Relaxed surfaces of BTi2Nb6 (Cmcm)

Miller indices refer to the conventional cell with roughly a = 3.3 Å, b = 54.7 Å, c = 3.2 Å. A slab's termination, or an adsorbate's site, needn't be the most stable one. Unless it was free, the lattice is the bulk crystal's, which may come from another functional.

A (010) slab (2 B, 12 Nb and 4 Ti atoms), relaxed in PBEsol with the first 12 atoms held:
18
Lattice="3.1808 0 0 0 3.2682 0 0 0 40.4535" pbc="T T F"
Nb 2.386 1.634 12.336
Nb 0.795 0 13.968
Ti 2.386 1.634 15.624
Nb 0.795 0 17.262
Nb 2.386 1.634 18.899
Nb 0.795 0 20.569
Nb 2.386 1.634 22.178
Ti 0.795 0 23.936
B 2.386 1.634 24.686
B 0.795 1.634 25.64
Ti 2.386 0 26.39
Nb 0.795 1.634 28.148
Ti 0.795 0 7.526
Nb 2.386 1.634 9.017
Nb 0.795 0 10.658
Nb 2.386 0 29.812
Nb 0.795 1.634 31.465
Nb 2.386 0 32.979

A (010) slab (2 B, 12 Nb and 4 Ti atoms), relaxed in PBEsol with the first 12 atoms held:
18
Lattice="3.1808 0 0 0 3.2682 0 0 0 40.436" pbc="T T F"
Nb 0.795 1.634 12.312
Ti 2.386 0 13.968
Nb 0.795 1.634 15.606
Nb 2.386 0 17.243
Nb 0.795 1.634 18.913
Nb 2.386 0 20.522
Ti 0.795 1.634 22.28
B 2.386 0 23.03
B 0.795 0 23.984
Ti 2.386 1.634 24.734
Nb 0.795 0 26.492
Nb 2.386 1.634 28.101
Nb 2.386 0 7.473
Nb 0.795 1.634 8.98
Nb 2.386 0 10.622
Nb 0.795 0 29.788
Nb 2.386 1.634 31.43
Ti 0.795 0 32.919

A (111) slab (10 B, 60 Nb and 20 Ti atoms), relaxed in PBEsol:
90
Lattice="4.5606 0 0 -1.171 27.3358 0 0 0 24.9888" pbc="T T F"
Ti 1.667 1.121 7.645
Nb 4.035 2.818 7.603
Nb 1.86 4.456 7.64
B 3.95 0.466 7.677
Nb 4.11 6.082 7.691
Nb 1.753 7.681 7.795
Ti 4.013 9.419 7.879
Nb 1.766 11.126 7.898
Nb -0.4 12.713 7.904
Nb 1.953 14.35 7.959
Nb -0.271 15.929 8.066
Ti 2.024 17.661 8.173
Nb -0.254 19.394 8.202
Nb 2 21.016 8.218
Nb -0.337 22.659 8.287
Nb 1.772 24.265 8.374
Ti -0.607 25.996 8.613
B 1.707 26.754 8.597
B 1.781 0.296 9.773
Ti 4.055 1.086 9.839
Nb 1.812 2.798 9.833
Nb 4.127 4.413 9.891
Nb 1.823 6.064 9.933
Ti 1.729 9.35 9.944
Nb 4.031 7.72 9.951
Nb 4.051 10.972 10.071
Nb 1.862 12.619 10.148
Nb -0.326 14.258 10.205
Nb 2.025 15.915 10.23
Ti -0.232 17.546 10.219
Nb 2.039 19.18 10.344
Nb -0.282 20.847 10.446
Nb 1.93 22.492 10.519
Nb -0.432 24.125 10.6
Ti 1.808 25.855 10.754
B -0.474 26.632 10.817
B 4.179 0.174 11.983
Ti 1.898 0.96 12.024
Nb 4.184 2.726 12.123
Nb 1.882 4.382 12.183
Nb 4.109 6.043 12.251
Nb 1.72 7.672 12.293
Ti 3.925 9.258 12.354
Nb 1.717 10.854 12.417
Nb -0.423 12.5 12.468
Nb 1.964 14.17 12.521
Nb -0.175 15.817 12.572
Ti 2.178 17.412 12.634
Nb -0.178 18.999 12.696
Nb 1.993 20.627 12.738
Nb -0.341 22.289 12.806
Nb 1.918 23.944 12.866
Ti -0.356 25.71 12.965
B 1.923 26.496 13.006
B 2.016 0.039 14.172
Ti 4.295 0.815 14.234
Nb 1.974 2.546 14.389
Nb 4.172 4.179 14.469
Nb 1.824 5.823 14.543
Nb 4.064 7.491 14.644
Ti 1.774 9.124 14.769
Nb 4.078 10.756 14.759
Nb 1.868 12.412 14.784
Nb -0.32 14.052 14.84
Nb 2.052 15.699 14.918
Ti -0.187 17.321 15.045
Nb 2.071 18.95 15.038
Nb -0.281 20.607 15.056
Nb 1.976 22.257 15.098
Ti 2.047 25.584 15.15
Nb -0.27 23.873 15.156
B -0.239 26.375 15.216
Ti 2.149 0.675 16.376
B 3.224 27.253 16.392
Nb 4.33 2.406 16.615
Nb 1.878 4.012 16.702
Nb 4.102 5.655 16.771
Nb 1.796 7.277 16.786
Ti 4.079 9.01 16.815
Nb 1.813 10.742 16.923
Nb -0.411 12.321 17.03
Nb 1.942 13.957 17.085
Nb -0.224 15.545 17.091
Ti 2.089 17.251 17.109
Nb -0.211 18.99 17.194
Nb 1.992 20.589 17.297
Nb -0.318 22.214 17.349
Ti -0.125 25.549 17.344
B 2.152 26.204 17.312
Nb 2.068 23.853 17.386

A (1 17 0) slab (10 B, 60 Nb and 20 Ti atoms), relaxed in PBEsol:
90
Lattice="3.1808 0 0 0 38.9572 0 0 0 24.6251" pbc="T T F"
Nb 0.795 8.505 7.699
Nb 2.386 10.704 7.722
Nb 0.795 13.055 7.709
Nb 2.386 15.305 7.674
B 0.795 20.176 7.719
Nb 2.386 1.44 7.785
Nb 0.795 3.71 7.762
Ti 2.386 6.148 7.809
Ti 0.795 17.802 7.772
Nb 2.386 31.059 7.821
Nb 2.386 35.858 7.762
Nb 0.795 38.055 7.783
Nb 0.795 24.23 7.918
Nb 2.386 26.368 7.943
Nb 0.795 28.785 7.886
Ti 0.795 33.488 7.876
B 2.386 19.562 8.082
Ti 2.386 21.881 8.081
B 0.795 22.508 9.734
Ti 2.386 8.445 9.92
Nb 0.795 15.39 9.904
Nb 2.386 17.734 9.915
Ti 0.795 20.152 9.936
Nb 0.795 1.461 10.033
Nb 2.386 3.778 9.983
Nb 0.795 6.132 9.966
Nb 0.795 10.754 9.957
Nb 2.386 13.083 9.961
Nb 0.795 31.139 10.048
Nb 2.386 33.489 10.03
Ti 0.795 35.796 9.986
Nb 2.386 38.102 10.026
Nb 2.386 28.815 10.116
Nb 0.795 26.513 10.165
Ti 2.386 24.188 10.287
B 2.386 21.849 10.41
B 0.795 24.797 11.97
Ti 0.795 22.46 12.098
Nb 0.795 17.767 12.21
Nb 2.386 20.087 12.236
Nb 2.386 1.504 12.334
Nb 0.795 3.817 12.35
Nb 2.386 6.166 12.275
Nb 0.795 8.48 12.291
Ti 2.386 10.798 12.27
Nb 0.795 13.111 12.267
Nb 2.386 15.418 12.286
Nb 0.795 33.523 12.339
Nb 0.795 28.854 12.389
Nb 2.386 31.174 12.415
Nb 2.386 35.83 12.358
Ti 0.795 38.143 12.355
Ti 2.386 26.481 12.527
B 2.386 24.144 12.655
B 0.795 27.092 14.215
Ti 0.795 24.753 14.338
Nb 0.795 20.125 14.509
Nb 2.386 22.428 14.46
Nb 0.795 6.206 14.642
Nb 2.386 8.523 14.592
Nb 0.795 10.839 14.599
Ti 2.386 13.145 14.639
Nb 0.795 15.451 14.595
Nb 2.386 17.802 14.577
Ti 0.795 1.539 14.705
Nb 2.386 3.851 14.66
Ti 2.386 28.789 14.689
Nb 0.795 31.207 14.71
Nb 2.386 33.551 14.721
Nb 0.795 35.858 14.664
Nb 2.386 38.187 14.668
B 2.386 26.433 14.891
Ti 0.795 27.06 16.545
B 0.795 29.379 16.543
Ti 2.386 15.452 16.749
Nb 2.386 20.156 16.739
Nb 0.795 22.573 16.682
Nb 2.386 24.711 16.707
Ti 0.795 3.835 16.816
Nb 0.795 8.543 16.841
Nb 2.386 10.886 16.842
Nb 0.795 17.882 16.804
Nb 2.386 1.479 16.927
Nb 2.386 6.274 16.863
Nb 0.795 13.083 16.863
B 2.386 28.764 16.906
Ti 2.386 31.139 16.853
Nb 2.386 35.886 16.916
Nb 0.795 38.237 16.903
Nb 0.795 33.636 16.951

A (131) slab (10 B, 60 Nb and 20 Ti atoms), relaxed in PBEsol:
90
Lattice="4.5606 0 0 1.0474 27.5252 0 0 0 25.8829" pbc="T T F"
Nb 4.149 14.573 7.61
Nb 1.836 16.029 7.649
Ti 4.102 17.586 7.932
Nb 1.828 19.328 8.14
B 3.949 0.211 8.204
Ti 1.665 0.866 8.228
Nb 4.137 20.935 8.223
Nb 4.038 2.565 8.319
Nb 1.845 22.558 8.409
Nb 1.89 4.186 8.48
Nb 4.19 5.821 8.639
Nb 3.981 24.163 8.605
Nb 1.906 7.421 8.859
Ti 1.608 25.859 8.992
B 3.921 26.615 9.036
Ti 4.178 9.13 9.073
Nb 1.895 10.884 9.242
Nb 4.163 12.453 9.382
Nb 1.863 14.071 9.567
Nb 4.124 15.715 9.935
Ti 1.83 17.286 10.022
Nb 4.114 18.935 10.219
B 2.827 27.392 10.281
Ti 4.05 0.649 10.411
Nb 1.813 2.354 10.538
Nb 1.85 20.594 10.455
Nb 4.113 22.217 10.624
Nb 4.155 3.972 10.711
Nb 1.778 23.835 10.822
Nb 1.909 5.615 10.873
Nb 4.186 7.259 10.993
Ti 1.906 8.897 11.141
Ti 4.023 25.54 11.113
B 1.742 26.308 11.239
Nb 4.185 10.523 11.399
Nb 1.889 12.154 11.655
Nb 4.152 13.761 11.922
Nb 1.847 15.372 12.2
Ti 4.111 17.001 12.374
Nb 1.833 18.54 12.546
B 5.224 27.083 12.473
Ti 1.894 0.336 12.581
Nb 4.129 20.163 12.716
Nb 4.175 2.088 12.816
Nb 1.858 21.828 12.893
Nb 1.902 3.715 12.99
Nb 4.146 23.455 13.066
Nb 4.192 5.38 13.167
Nb 1.927 7.003 13.337
Ti 1.867 25.207 13.302
B 4.144 25.986 13.41
Ti 4.21 8.542 13.509
Nb 1.914 10.171 13.683
Nb 4.169 11.782 13.961
Nb 1.871 13.39 14.228
Nb 4.136 15.02 14.484
B 3.066 26.76 14.644
Ti 1.854 16.646 14.742
Ti 4.298 0.003 14.77
Nb 4.135 18.284 14.89
Nb 1.852 19.928 15.01
Nb 1.983 1.709 15.061
Nb 4.166 21.571 15.172
Nb 4.208 3.326 15.259
Nb 1.947 23.189 15.344
Nb 1.91 4.949 15.428
Ti 4.271 24.895 15.471
B 1.981 25.676 15.602
Nb 4.207 6.609 15.664
Ti 1.93 8.257 15.861
Nb 4.197 9.828 15.948
Nb 1.898 11.472 16.316
Nb 4.158 13.09 16.501
Nb 1.866 14.659 16.641
Ti 4.143 16.413 16.81
B 5.447 26.454 16.847
Ti 3.2 27.209 16.891
Nb 1.854 18.122 17.024
Nb 4.131 19.722 17.244
Nb 4.34 1.38 17.278
Nb 1.871 21.358 17.403
Nb 1.916 2.985 17.474
Nb 4.283 22.978 17.564
Nb 4.184 4.608 17.66
Nb 1.932 6.216 17.743
Ti 2.095 24.677 17.655
B 4.372 25.333 17.679
Ti 4.219 7.957 17.951
Nb 1.924 9.514 18.234
Nb 4.172 10.97 18.273
